Relaxed structures from a DFT study of randomly placed interstitial H atoms in Al3Sc (Pm-3m); 5.8 per 100 lattice sites, begun on the site that a learned potential chose

They can include metastable forms, forms that only their symmetry keeps from distorting, and reference structures, such as a clean host or a free molecule. Many lattices were held, and may come from another functional. Learned potentials proposed many of the starting structures, and made any amorphous part.

A periodic cell (156 Al, 12 H and 52 Sc atoms), relaxed in PBEsol with the lattice free:
220
Lattice="0.011 8.1987 -12.2921 0.039 12.2753 8.1796 16.3386 0.0428 0.0139" pbc="T T T"
Sc 12.308 8.268 -12.24
H 13.427 9.375 -11.144
Al 14.366 8.119 -10.173
Al 2.071 8.209 -10.244
Al 6.14 8.221 -10.242
Al 10.227 8.214 -10.22
Al 0.019 10.241 -10.249
Al 4.092 10.256 -10.248
Al 8.186 10.259 -10.237
Al 12.129 10.304 -10.176
Al 2.073 6.147 -8.215
Al 6.123 6.159 -8.213
Al 10.214 6.181 -8.167
Sc 0.028 8.191 -8.206
Sc 4.106 8.211 -8.203
Sc 8.175 8.22 -8.205
Sc 12.26 8.226 -8.156
Al 2.064 10.246 -8.205
Al 6.141 10.254 -8.194
Al 10.209 10.286 -8.182
Al 14.316 10.259 -8.181
Sc 0.024 12.279 -8.19
Sc 4.101 12.295 -8.208
Sc 8.179 12.296 -8.187
Sc 12.276 12.318 -8.193
Al 2.069 14.347 -8.189
Al 10.226 14.345 -8.186
Al 14.323 14.357 -8.198
Al 14.32 6.169 -8.145
H 7.062 15.245 -7.054
Al 0.064 6.143 -6.182
Al 8.062 6.119 -6.187
Al 4.113 6.152 -6.158
Al 2.083 8.198 -6.168
Al 6.143 8.207 -6.155
Al 10.262 8.342 -6.18
Al 0.03 10.243 -6.162
Al 4.119 10.251 -6.161
Al 2.068 12.291 -6.163
Al 6.147 12.312 -6.156
Al 4.098 14.356 -6.18
Al 2.06 16.411 -6.151
Al 10.207 4.145 -6.142
Al 12.239 6.178 -6.133
Al 14.333 8.236 -6.143
Al 8.171 10.259 -6.139
Al 12.308 10.293 -6.134
Al 10.254 12.284 -6.127
Al 14.328 12.328 -6.136
Al 8.326 14.3 -6.084
Al 12.276 14.352 -6.125
Al 16.368 14.378 -6.145
Al 10.247 16.399 -6.099
Al 14.309 16.394 -6.143
Al 6.079 16.513 -6.127
H 9.317 7.088 -5.221
Al 14.371 6.137 -4.249
Al 6.122 14.397 -4.242
Sc 0.02 4.108 -4.122
Sc 4.101 4.117 -4.104
Sc 8.163 4.089 -4.094
Sc 12.257 4.105 -4.114
Al 2.074 6.148 -4.112
Al 6.142 6.151 -4.098
Sc 0.065 8.199 -4.14
Sc 4.112 8.196 -4.111
Sc 8.215 8.183 -4.104
Sc 12.291 8.233 -4.1
Al 6.146 10.246 -4.109
Al 2.098 10.25 -4.147
Al 10.241 10.267 -4.074
Al 14.351 10.276 -4.078
Sc 0.043 12.29 -4.114
Sc 4.111 12.299 -4.129
Sc 8.185 12.318 -4.074
Sc 12.302 12.301 -4.074
Al 2.079 14.341 -4.116
Al 10.274 14.351 -4.057
Al 14.334 14.355 -4.082
Sc 4.124 16.395 -4.11
Sc 8.218 16.405 -4.081
Sc 12.303 16.41 -4.074
Sc 16.37 16.404 -4.092
Al 6.166 18.455 -4.083
Al 14.356 18.457 -4.089
Al 10.261 6.1 -3.965
Al 2.135 18.387 -3.992
Al 10.312 18.416 -3.983
H 13.4 7.104 -3.074
H 7.068 13.433 -2.983
Al 8.126 2.04 -2.054
Al 0.026 2.078 -2.074
Al 4.112 2.085 -2.056
Al 10.158 3.943 -2.088
Al 2.055 4.11 -2.06
Al 6.127 4.116 -2.051
Al 14.291 4.192 -2.081
Al 4.102 6.151 -2.059
Al 16.336 6.21 -2.074
Al 2.077 8.188 -2.075
Al 6.144 8.198 -2.053
Al 14.331 8.286 -2.061
Al 4.083 10.23 -2.072
Al 0.184 10.299 -2.123
Al 2.103 12.33 -2.069
Al 0.041 14.328 -2.064
Al 4.157 14.335 -2.075
Al 6.176 16.369 -2.062
Al 0.072 18.4 -2.058
Al 12.286 2.102 -2.044
Al 8.195 6.143 -2.034
Al 12.23 6.173 -2.038
Al 10.234 8.201 -2.026
Al 8.202 10.244 -2.042
Al 12.298 10.268 -2.02
Al 6.118 12.179 -2.024
Al 10.254 12.299 -2.031
Al 14.348 12.287 -2.031
Al 8.319 14.388 -2.002
Al 12.303 14.354 -2.031
Al 2.096 16.349 -2.05
Al 10.282 16.405 -2.02
Al 14.347 16.418 -2.039
Al 4.155 18.432 -2.048
Al 8.214 18.444 -2.049
Al 12.33 18.456 -2.014
H 11.029 5.183 -1.058
H 15.305 9.468 -1.058
Al 14.35 2.151 -0.118
Al 14.25 6.236 -0.142
Sc 4.097 0.025 0.007
Al 2.056 2.065 0.002
Al 6.125 2.057 -0.001
Al 10.198 2.071 0.024
Sc 4.087 4.104 -0.008
Sc 8.147 4.099 0.009
Sc 12.207 4.134 0
Sc 16.315 4.179 0.006
Al 2.053 6.152 -0.024
Al 6.124 6.151 0.002
Sc 0.029 8.228 -0.038
Sc 4.089 8.191 -0.016
Sc 8.174 8.203 0.013
Sc 12.25 8.237 0.049
Al 6.125 10.222 -0.009
Al 2.095 10.263 -0.036
Al 10.221 10.264 0.027
Sc 0.055 12.31 -0.007
Sc 4.134 12.292 -0.02
Sc 8.199 12.292 -0.007
Sc 12.297 12.301 0.024
Al 2.1 14.339 -0.015
Al 6.175 14.338 -0.041
Al 10.273 14.371 0.008
Al 14.345 14.364 -0.01
Sc 0.059 16.364 -0.023
Sc 4.141 16.376 -0.025
Sc 8.212 16.397 -0.009
Sc 12.308 16.418 0.011
Al 10.157 6.224 0.152
Al 14.277 10.32 0.192
H 15.203 5.257 1.128
Al 2.046 4.092 2.044
Al 6.117 4.083 2.032
Al 4.056 6.147 2.023
Al 14.267 8.08 2.02
Al 2.071 8.222 2.031
Al 6.103 8.177 2.045
Al 8.066 10.197 2.009
Al 0.149 10.306 1.997
Al 4.103 10.252 2.03
Al 2.103 12.317 2.031
Al 6.154 12.301 2.028
Al 10.288 12.404 2.005
Al 0.057 14.343 2.026
Al 4.132 14.343 2.025
Al 8.201 14.343 2.026
Al 12.318 14.37 2.037
Al 2.109 16.386 2.018
Al 6.156 16.365 2.026
Al 14.357 16.382 2.022
Al 14.259 3.997 2.096
Al 10.18 4.131 2.066
Al 8.133 6.148 2.072
Al 0.127 6.181 2.078
Al 12.259 6.153 2.065
Al 10.199 8.253 2.096
Al 12.245 10.272 2.11
Al 14.345 12.344 2.078
H 15.243 9.335 2.959
H 9.328 11.149 2.982
Al 6.066 6.107 3.993
Al 10.247 14.345 4.034
Al 2.101 14.365 4.048
Sc 4.064 8.213 4.081
Sc 8.149 8.167 4.143
Sc 12.242 8.2 4.124
Sc 16.341 8.249 4.08
Al 6.113 10.241 4.068
Al 2.061 10.262 4.11
Sc 0.044 12.314 4.081
Sc 4.114 12.301 4.08
Sc 8.206 12.273 4.054
Sc 12.307 12.335 4.121
Al 6.161 14.335 4.076
Al 14.354 14.381 4.106
Al 14.263 10.31 4.183
Al 10.271 10.226 4.27
Al 8.083 10.208 6.108
Al 16.26 10.231 6.11
Al 4.067 10.269 6.145
Al 6.151 12.276 6.128
Al 2.13 12.422 6.089
Al 10.297 12.443 6.106
Al 12.288 10.272 6.199
Al 14.35 12.335 6.156
H 1.183 11.158 7.047
H 9.341 11.192 7.062
Sc 0.08 12.257 8.155
Sc 8.224 12.277 8.174

A periodic cell (156 Al, 12 H and 52 Sc atoms), relaxed in PBEsol with the lattice free:
220
Lattice="-12.2858 -8.1969 -4.101 -8.1566 4.0696 12.2588 -4.0839 12.2769 -8.199" pbc="T T T"
Al -14.333 4.031 -10.259
Al -12.387 6.069 -10.29
H -11.141 7.042 -9.335
Al -14.367 6.067 -8.312
Al -14.317 2.016 -8.205
Sc -12.273 4.043 -8.199
Sc -16.358 4.067 -8.212
Sc -12.268 8.12 -8.204
Sc -8.155 8.185 -8.192
Al -6.118 10.22 -8.215
Sc -4.084 12.254 -8.19
Al -10.177 6.077 -8.085
H -13.39 7.034 -7.078
Al -12.277 -2.056 -6.155
Al -14.314 -0.012 -6.161
Al -16.357 2.031 -6.164
Al -8.205 2.05 -6.153
Al -18.399 4.068 -6.164
Al -14.306 4.09 -6.166
Al -20.422 6.103 -6.154
Al -16.341 6.124 -6.175
Al -10.237 -0.006 -6.146
Al -12.272 2.024 -6.149
Al -10.207 4.042 -6.127
Al -12.151 6.073 -6.102
Al -8.161 6.128 -6.126
Al -10.209 8.167 -6.14
Al -6.131 8.177 -6.14
Al -14.351 8.287 -6.124
Al -8.171 10.218 -6.146
Al -4.089 10.208 -6.144
Al -6.125 12.254 -6.143
Al -6.178 2.094 -4.212
Sc -12.276 -4.1 -4.102
Al -14.318 -2.054 -4.12
Al -10.24 -2.056 -4.105
Sc -16.365 -0.01 -4.127
Sc -12.268 -0.018 -4.112
Sc -8.204 -0.017 -4.107
Al -18.401 2.034 -4.12
Al -14.311 2.033 -4.115
Al -10.227 2.036 -4.1
Sc -16.346 4.082 -4.128
Sc -12.264 4.083 -4.111
Sc -8.165 4.08 -4.089
Sc -4.071 4.114 -4.105
Al -18.393 6.113 -4.123
Al -14.302 6.135 -4.134
Al -10.199 6.123 -4.087
Al -6.125 6.141 -4.087
Sc -16.353 8.171 -4.135
Sc -12.255 8.174 -4.096
Sc -8.169 8.178 -4.104
Sc -4.073 8.182 -4.109
Al -14.305 10.219 -4.095
Al -10.206 10.212 -4.107
Al -6.12 10.221 -4.103
Sc -8.164 12.255 -4.106
H -5.256 1.135 -2.946
Al -12.3 -6.162 -2.064
Al -14.321 -4.101 -2.063
Al -10.249 -4.113 -2.06
Al -6.098 -3.968 -2.08
Al -16.367 -2.062 -2.087
Al -12.279 -2.062 -2.072
Al -14.321 -0.037 -2.102
Al -10.228 -0.016 -2.063
Al -16.364 2.03 -2.092
Al -12.25 2.034 -2.095
Al -8.16 2.021 -2.061
Al -18.397 4.097 -2.102
Al -14.305 4.09 -2.084
Al -10.219 4.083 -2.067
Al -6.116 4.07 -2.063
Al -2.018 4.114 -2.051
Al -20.464 6.105 -2.07
Al -16.35 6.132 -2.085
Al -12.263 6.127 -2.07
Al -8.172 6.135 -2.062
Al -4.053 6.146 -2.074
Al -18.401 8.175 -2.09
Al -14.316 8.172 -2.075
Al -10.208 8.173 -2.064
Al -6.117 8.205 -2.079
Al -16.371 10.215 -2.097
Al -12.259 10.201 -2.072
Al -8.16 10.223 -2.064
Al -10.198 12.232 -2.052
Al -8.215 -2.075 -2.049
Al -6.178 -0.137 -1.999
Al -4.007 2.109 -2.007
Al -14.29 1.994 -0.183
Al -18.435 2.063 -0.167
Sc -12.288 -0.02 -0.05
Al -6.074 6.174 -0.144
Al -14.321 -6.174 -0.014
Sc -16.339 -4.113 -0.003
Sc -12.293 -4.11 -0.029
Al -14.32 -2.064 -0.015
Al -10.229 -2.086 -0.048
Al -6.134 -2.075 0.034
Sc -16.384 -0.04 -0.035
Sc -8.18 -0.019 -0.005
Sc -4.084 -0.012 0.026
Al -10.248 2.022 -0.029
Al -6.126 2.036 0.003
Al -2.03 2.061 0.04
Sc -20.421 4.051 -0.029
Sc -16.338 4.087 -0.035
Sc -12.256 4.09 -0.032
Sc -8.171 4.087 -0.023
Sc -4.057 4.09 -0.02
Al -18.392 6.117 -0.032
Al -14.305 6.141 -0.041
Al -10.215 6.134 -0.027
Sc -20.423 8.153 -0.029
Sc -16.367 8.18 -0.034
Sc -12.259 8.176 -0.035
Sc -8.168 8.187 -0.029
Al -18.413 10.216 -0.03
Al -14.312 10.201 -0.033
Al -10.204 10.209 -0.027
Sc -12.245 12.217 -0.036
Sc -8.165 12.265 -0.015
Al -10.208 14.295 -0.01
Al -22.435 6.033 0.088
H -15.232 2.969 1.046
H -17.482 1.089 1.051
H -7.08 5.203 1.088
Al -14.309 -4.145 2.014
Al -16.357 -2.078 2.026
Al -12.28 -2.055 1.994
Al -8.15 -2.087 2.041
Al -10.197 -0.167 1.979
Al -14.324 0 2.007
Al -20.405 2.007 2.013
Al -8.327 1.977 1.998
Al -12.401 2.084 1.963
Al -22.467 4.027 2.031
Al -18.378 4.044 2.016
Al -10.228 4.068 2.03
Al -6.009 4.071 2.038
Al -20.405 6.088 2.028
Al -16.362 6.131 2.017
Al -12.239 6.16 2.014
Al -6.134 8.144 2.009
Al -18.396 8.172 2.021
Al -14.307 8.164 2.013
Al -10.228 8.198 2.019
Al -16.366 10.208 2.024
Al -12.257 10.204 2.022
Al -8.175 10.218 2.005
Al -14.296 12.222 2.017
Al -10.195 12.245 2.039
Al -12.241 14.163 2.023
Al -18.437 -0.146 2.066
Al -6.136 0.016 2.056
Al -16.347 2.025 2.133
Al -4.079 2.027 2.057
Al -14.284 4.233 2.056
Al -8.29 6.164 2.068
H -11.12 1.125 2.934
H -7.093 2.925 2.969
H -11.109 15.238 2.978
Al -14.263 -2.116 3.935
Sc -12.245 0.019 4.03
Sc -16.362 -4.137 4.07
Al -18.399 -2.08 4.074
Sc -16.339 -0.056 4.104
Sc -20.439 -0.04 4.064
Sc -8.168 -0.034 4.104
Al -22.467 2.016 4.055
Al -18.396 2.006 4.071
Al -14.313 2.044 4.05
Sc -20.416 4.051 4.061
Sc -16.348 4.086 4.091
Sc -12.272 4.116 4.052
Sc -8.17 4.057 4.09
Al -18.387 6.104 4.061
Al -6.131 6.111 4.05
Al -14.305 6.154 4.095
Al -10.228 6.153 4.064
Sc -16.349 8.163 4.062
Sc -12.256 8.181 4.071
Sc -8.17 8.168 4.055
Al -14.298 10.2 4.066
Al -10.198 10.211 4.076
Sc -12.248 12.218 4.091
Al -6.069 1.99 4.21
Al -10.187 2.081 4.225
H -15.209 -1.172 5.183
Al -18.38 -4.041 6.074
Al -20.444 -2.074 6.118
Al -18.401 -0.035 6.12
Al -10.23 -0.028 6.12
Al -16.351 2.019 6.116
Al -12.352 2.019 6.081
Al -14.307 4.079 6.113
Al -6.111 4.082 6.127
Al -10.184 4.223 6.098
Al -12.258 6.144 6.115
Al -8.158 6.13 6.115
Al -14.298 8.194 6.104
Al -10.197 8.17 6.113
Al -12.241 10.205 6.12
Al -16.451 -2.109 6.173
Al -14.281 0.071 6.161
Al -8.162 2.019 6.155
H -11.136 3 7.054
Al -18.428 -2.09 8.169
Sc -12.289 -0.053 8.165
Sc -16.363 -0.018 8.165
Al -10.226 1.894 8.157
Al -14.302 2.05 8.16
Sc -12.272 4.108 8.168
Sc -8.163 4.075 8.173
Al -10.205 6.137 8.172
H -9.286 3.007 9.284
Al -12.2 2.034 10.206
Al -10.245 4.192 10.268

A periodic cell (156 Al, 12 H and 52 Sc atoms), relaxed in PBEsol with the lattice free:
220
Lattice="-4.126 12.2868 0.0069 0.0254 -0.0007 -16.3585 -16.3645 -4.0491 0.0252" pbc="T T T"
Al -14.308 2.089 -16.318
Al -18.405 6.177 -16.325
Al -2.046 6.155 -16.348
Sc -20.438 8.235 -16.298
Sc -4.093 8.193 -16.342
Al -2.069 2.009 -16.25
H -7.02 1.108 -15.281
H -9.283 3.012 -15.289
H -11.165 5.273 -15.281
H -15.218 -2.939 -15.197
Al -12.148 2.03 -14.372
Al -12.292 -2.025 -14.307
Al -6.066 -0.144 -14.278
Al -14.31 0.026 -14.298
Al -10.203 -0.007 -14.329
Al -2.025 -0.038 -14.291
Al -4.099 2.029 -14.32
Al -16.345 2.089 -14.276
Al -18.411 4.135 -14.275
Al -6.141 4.072 -14.314
Al -2.062 4.116 -14.31
Al -14.374 4.222 -14.325
Al -8.216 6.146 -14.31
Al -4.092 6.145 -14.309
Al -16.37 6.175 -14.279
Al -14.357 8.23 -14.29
Al -10.243 8.178 -14.31
Al -6.144 8.192 -14.305
Al -12.294 10.235 -14.305
Al -8.167 10.21 -14.307
Al -4.103 10.225 -14.292
Al -16.457 -1.971 -14.237
Al -8.18 2.029 -14.197
Al -10.244 4.131 -14.184
Al -12.405 6.216 -14.246
Al -18.384 8.106 -14.23
H -13.409 2.962 -13.368
Al -10.271 1.991 -12.35
Al -6.084 1.971 -12.377
Al -14.321 -2.036 -12.272
Al -10.23 -2.042 -12.251
Sc -12.266 -0.004 -12.264
Sc -4.075 -0.023 -12.261
Al -2.059 2.013 -12.27
Sc -4.099 4.08 -12.287
Al -6.145 6.137 -12.3
Al -10.265 6.17 -12.262
Sc -8.207 8.174 -12.275
Sc -4.099 8.182 -12.26
Al -10.257 10.21 -12.256
Sc -8.175 -0.055 -12.247
Sc -16.367 0.028 -12.239
Sc -16.395 4.12 -12.214
Sc -12.339 4.104 -12.244
Sc -8.176 4.095 -12.201
Al -2.057 6.127 -12.243
Al -18.426 6.154 -12.2
Al -14.366 6.18 -12.219
Sc -16.395 8.219 -12.233
Sc -12.311 8.216 -12.246
Al -6.159 10.215 -12.231
Sc -4.12 12.249 -12.234
Al -14.377 2.024 -12.107
H -9.314 2.998 -11.119
H -7.047 2.978 -11.125
Al -2.002 3.96 -10.269
Al -4.15 6.19 -10.257
Al -6.118 8.1 -10.264
Al -8.307 10.286 -10.255
Al -16.335 -2.041 -10.196
Al -12.269 -2.026 -10.202
Al -14.315 -0.028 -10.205
Al -10.233 0.007 -10.21
Al -6.128 0.028 -10.218
Al -2.04 -0.023 -10.204
Al -16.425 2.064 -10.169
Al -12.223 2.067 -10.219
Al -4.117 2.051 -10.224
Al -18.425 4.117 -10.169
Al -14.34 4.136 -10.188
Al -6.096 4.228 -10.155
Al -10.283 4.251 -10.153
Al -16.379 6.178 -10.177
Al -12.321 6.195 -10.2
Al -8.182 6.171 -10.2
Al -18.428 8.223 -10.179
Al -14.345 8.228 -10.187
Al -10.249 8.197 -10.208
Al -12.29 10.249 -10.195
Al -4.13 10.228 -10.194
Al -8.181 1.969 -10.12
H -2.943 5.205 -9.285
H -7.064 9.344 -9.279
Al -14.272 2.035 -8.291
Sc -12.268 0.033 -8.168
Sc -8.168 0.025 -8.171
Sc -4.085 0.036 -8.167
Al -2.035 2.045 -8.172
Al -10.24 2.101 -8.185
Al -6.121 2.079 -8.168
Sc -4.069 4.12 -8.18
Sc -12.273 4.151 -8.167
Sc -12.285 8.23 -8.155
Sc -8.164 8.228 -8.174
Al -10.228 10.265 -8.174
Al -14.302 -2.018 -8.145
Al -10.21 -2.015 -8.139
Sc -16.354 0.014 -8.145
Sc -16.355 4.121 -8.122
Sc -8.181 4.144 -8.133
Al -18.417 6.193 -8.137
Al -14.328 6.194 -8.147
Al -10.236 6.198 -8.138
Al -6.124 6.187 -8.136
Sc -20.474 8.236 -8.129
Sc -16.379 8.234 -8.139
Sc -4.086 8.219 -8.143
Al -18.378 2.142 -8.019
Al -6.108 10.307 -8.036
H -15.229 3.007 -7.038
Al -10.28 0.156 -6.168
Al -12.174 10.215 -6.154
Al -16.351 -2.003 -6.1
Al -12.237 -2.003 -6.113
Al -6.122 0.026 -6.131
Al -2.032 0.044 -6.101
Al -14.319 0.063 -6.124
Al -12.324 2.112 -6.131
Al -8.177 2.078 -6.128
Al -4.084 2.068 -6.121
Al -10.234 4.122 -6.116
Al -6.133 4.121 -6.119
Al -2.053 4.079 -6.122
Al -18.415 4.177 -6.07
Al -14.291 4.26 -6.06
Al -16.378 6.195 -6.092
Al -12.264 6.202 -6.114
Al -8.179 6.174 -6.11
Al -4.092 6.166 -6.114
Al -18.424 8.238 -6.094
Al -14.328 8.243 -6.102
Al -10.217 8.211 -6.118
Al -6.138 8.217 -6.111
Al -8.206 10.271 -6.116
Al -4.084 10.258 -6.096
Al -16.454 2.06 -6.037
H -9.299 -1.092 -5.217
Sc -16.345 -4.037 -4.052
Al -14.297 -2 -4.086
Sc -8.19 0.01 -4.108
Sc -4.077 0.023 -4.079
Sc -16.36 0.061 -4.075
Sc -12.299 0.052 -4.09
Al -14.333 2.111 -4.096
Al -10.245 2.082 -4.08
Al -6.126 2.07 -4.083
Al -2.033 2.067 -4.06
Sc -12.285 4.141 -4.074
Sc -8.187 4.117 -4.087
Sc -4.096 4.113 -4.087
Al -10.229 6.177 -4.067
Al -6.142 6.167 -4.09
Al -2.074 6.173 -4.086
Sc -16.38 8.231 -4.058
Sc -12.281 8.213 -4.066
Sc -8.186 8.222 -4.084
Sc -4.111 8.215 -4.075
Al -10.241 10.261 -4.075
Al -6.15 10.266 -4.08
Al -10.263 -2.06 -3.978
Sc -16.383 4.158 -4.035
Al -18.427 6.199 -4.043
Al -14.335 6.203 -4.043
Al -16.25 -2.041 -2.063
Al -10.242 0.012 -2.067
Al -6.118 0.004 -2.054
Al -12.306 2.088 -2.059
Al -8.185 2.064 -2.06
Al -4.044 2.067 -2.058
Al -10.236 4.125 -2.053
Al -6.143 4.133 -2.067
Al -2.106 4.226 -2.086
Al -8.168 6.172 -2.065
Al -10.238 8.238 -2.058
Al -12.288 -2.008 -2.036
Al -2.025 0.029 -2.034
Al -14.323 0.068 -2.048
Al -16.378 2.106 -2.02
Al -18.436 4.143 -2.009
Al -14.338 4.143 -2.024
Al -16.389 6.186 -2.011
Al -12.292 6.187 -2.039
Al -4.128 6.174 -2.039
Al -18.418 8.215 -2.014
Al -14.345 8.211 -2.013
Al -6.155 8.215 -2.034
Al -4.11 10.245 -2.032
Al -12.291 10.255 -2.042
Al -8.195 10.256 -2.041
H -1.13 2.986 -1.133
Al -14.28 -1.964 -0.08
Al -10.265 2.025 -0.139
Al -6.099 2.094 -0.129
Al -10.201 6.212 -0.128
Al -10.236 -2.023 -0.003
Sc -12.279 0.034 -0.009
Sc -8.161 0 -0.004
Sc -4.069 -0.005 -0.008
Sc -16.396 0.053 0.007
Sc -16.385 4.137 0.026
Sc -8.189 4.114 -0.008
Sc -4.128 4.106 0.003
Sc -12.291 4.152 -0.002
Al -14.352 6.196 0.005
Al -6.16 6.159 0.01
Sc -16.389 8.226 0.022
Sc -12.305 8.23 0.004
Sc -8.205 8.202 0
Al -10.246 10.24 -0.001
Al -6.157 10.24 0.011
